Relaxed crystal structures

BaFeAlO4 (Pm), relaxed in r2SCAN+U:
{"group": "Pm", "cell": {"a": 5.346, "b": 8.84, "c": 5.365, "beta": 120.65}, "sites": [["Ba", "1a", 0, 0, 0.037], ["Ba", "1b", 0.0058, 0.5, 1.0318], ["Fe", "2c", 0.3512, 0.2968, 0.7202], ["Al", "2c", 0.6987, 0.192, 0.3827], ["O", "1b", 0.392, 0.5, 0.8176], ["O", "1a", 0.7839, 0, 0.4514], ["O", "2c", 0.373, 0.2072, 0.0473], ["O", "2c", 0.9938, 0.2739, 0.3723], ["O", "2c", 0.6717, 0.2586, 0.6763]]}

BaFeAlO4 (C2), relaxed in r2SCAN+U:
{"group": "C2", "cell": {"a": 9.274, "b": 5.283, "c": 8.889, "beta": 89.96}, "sites": [["Ba", "4c", -0.0026, 0.018, 0.2528], ["Fe", "4c", 0.1719, 0.5392, 0.0545], ["Al", "4c", 0.1717, 0.5389, 0.4487], ["O", "4c", 0.1922, 0.6196, 0.2578], ["O", "2a", 0, 0.6928, 0], ["O", "4c", 0.168, 0.1899, 0.0343], ["O", "2b", 0, 0.6495, 0.5], ["O", "4c", 0.1876, 0.2071, 0.463]]}

BaFeSiO4 (Pm), relaxed in r2SCAN+U:
{"group": "Pm", "cell": {"a": 5.173, "b": 8.569, "c": 5.682, "beta": 123.48}, "sites": [["Ba", "1a", 0, 0, 0.037], ["Ba", "1b", 0.1155, 0.5, 0.0873], ["Fe", "2c", 0.403, 0.302, 0.7462], ["Si", "2c", 0.715, 0.1883, 0.3916], ["O", "1b", 0.5265, 0.5, 0.926], ["O", "1a", 0.711, 0, 0.4734], ["O", "2c", 0.4044, 0.2064, 0.0773], ["O", "2c", 1.0278, 0.2173, 0.3958], ["O", "2c", 0.711, 0.2861, 0.6324]]}

BaFeSiO4 (Cc), relaxed in r2SCAN+U:
{"group": "Cc", "cell": {"a": 5.338, "b": 9.141, "c": 8.7, "beta": 89.95}, "sites": [["Ba", "4a", 0.018, 0.0012, 0.252], ["Fe", "4a", 0.5283, 0.187, 0.0617], ["Si", "4a", 0.5494, 0.1514, 0.4659], ["O", "4a", 0.6201, 0.2028, 0.2919], ["O", "4a", 0.6884, 1.0077, -0.0071], ["O", "4a", 0.1754, 0.2324, 0.086], ["O", "4a", 0.2485, 0.8625, 0.994]]}

FeGa2O4 (P21/m), relaxed in r2SCAN+U:
{"group": "P2_1/m", "cell": {"a": 8.713, "b": 3.122, "c": 7.922, "beta": 121.46}, "sites": [["Fe", "2e", 0.1524, 0.25, 0.7062], ["Ga", "2e", 0.2326, 0.25, 0.3807], ["Ga", "2e", 0.5898, 0.25, 0.8476], ["O", "2e", 0.3527, 0.25, 0.6527], ["O", "2e", 0.3425, 0.25, 0.0116], ["O", "2e", 1.0061, 0.25, 0.3336], ["O", "2e", 0.7113, 0.25, 0.7055]]}

PbFeGaO4 (C2), relaxed in r2SCAN+U:
{"group": "C2", "cell": {"a": 9.47, "b": 5.284, "c": 8.642, "beta": 90.36}, "sites": [["Pb", "4c", 0.0307, 0, 0.2508], ["Fe", "4c", 0.1744, 0.5374, 0.0528], ["Ga", "4c", 0.1727, 0.5379, 0.4493], ["O", "4c", 0.191, 0.6803, 0.2535], ["O", "2a", 0, 0.6719, 0], ["O", "4c", 0.1812, 0.1858, 0.0631], ["O", "2b", 0, 0.67, 0.5], ["O", "4c", 0.1848, 0.1916, 0.4377]]}
